Relaxed crystal structures

ReFeIr2 (P4/mmm), relaxed in r2SCAN:
{"group": "P4/mmm", "cell": {"a": 2.733, "c": 7.44}, "sites": [["Fe", "1a", 0, 0, 0], ["Re", "1b", 0, 0, 0.5], ["Ir", "2h", 0.5, 0.5, 0.2497]]}

Fe2OsIr (Fm-3m), relaxed in r2SCAN:
{"group": "Fm-3m", "cell": {"a": 5.957}, "sites": [["Fe", "8c", 0.25, 0.25, 0.25], ["Os", "4a", 0, 0, 0], ["Ir", "4b", 0.5, 0.5, 0.5]]}

LiFeIr2 (Fm-3m), relaxed in r2SCAN:
{"group": "Fm-3m", "cell": {"a": 5.86}, "sites": [["Li", "4a", 0, 0, 0], ["Fe", "4b", 0.5, 0.5, 0.5], ["Ir", "8c", 0.25, 0.25, 0.25]]}

LiFeIr2 (I4/mmm), no spin, relaxed in r2SCAN:
{"group": "I4/mmm", "cell": {"a": 3.73, "c": 7.056}, "sites": [["Fe", "2a", 0, 0, 0], ["Li", "2b", 0, 0, 0.5], ["Ir", "4d", 0, 0.5, 0.25]]}

MgFeIr2 (Fm-3m), relaxed in r2SCAN:
{"group": "Fm-3m", "cell": {"a": 6.062}, "sites": [["Mg", "4a", 0, 0, 0], ["Fe", "4b", 0.5, 0.5, 0.5], ["Ir", "8c", 0.25, 0.25, 0.25]]}

LiFe3Ir4 (P4/mmm), relaxed in r2SCAN:
{"group": "P4/mmm", "cell": {"a": 2.958, "c": 11.86}, "sites": [["Li", "1a", 0, 0, 0], ["Fe", "2g", 0, 0, 0.2374], ["Fe", "1b", 0, 0, 0.5], ["Ir", "2h", 0.5, 0.5, 0.1159], ["Ir", "2h", 0.5, 0.5, 0.3707]]}

FeIr2Be (Fm-3m), relaxed in r2SCAN:
{"group": "Fm-3m", "cell": {"a": 5.811}, "sites": [["Be", "4a", 0, 0, 0], ["Fe", "4b", 0.5, 0.5, 0.5], ["Ir", "8c", 0.25, 0.25, 0.25]]}

MgFeIr2 (P4/mmm), relaxed in r2SCAN:
{"group": "P4/mmm", "cell": {"a": 3.028, "c": 6.148}, "sites": [["Mg", "1a", 0, 0, 0], ["Fe", "1b", 0, 0, 0.5], ["Ir", "2h", 0.5, 0.5, 0.2655]]}

MgFeIr2 (P4/mmm), relaxed in r2SCAN:
{"group": "P4/mmm", "cell": {"a": 3.044, "c": 12.198}, "sites": [["Mg", "2g", 0, 0, 0.1258], ["Fe", "2g", 0, 0, 0.3755], ["Ir", "1c", 0.5, 0.5, 0], ["Ir", "2h", 0.5, 0.5, 0.2609], ["Ir", "1d", 0.5, 0.5, 0.5]]}
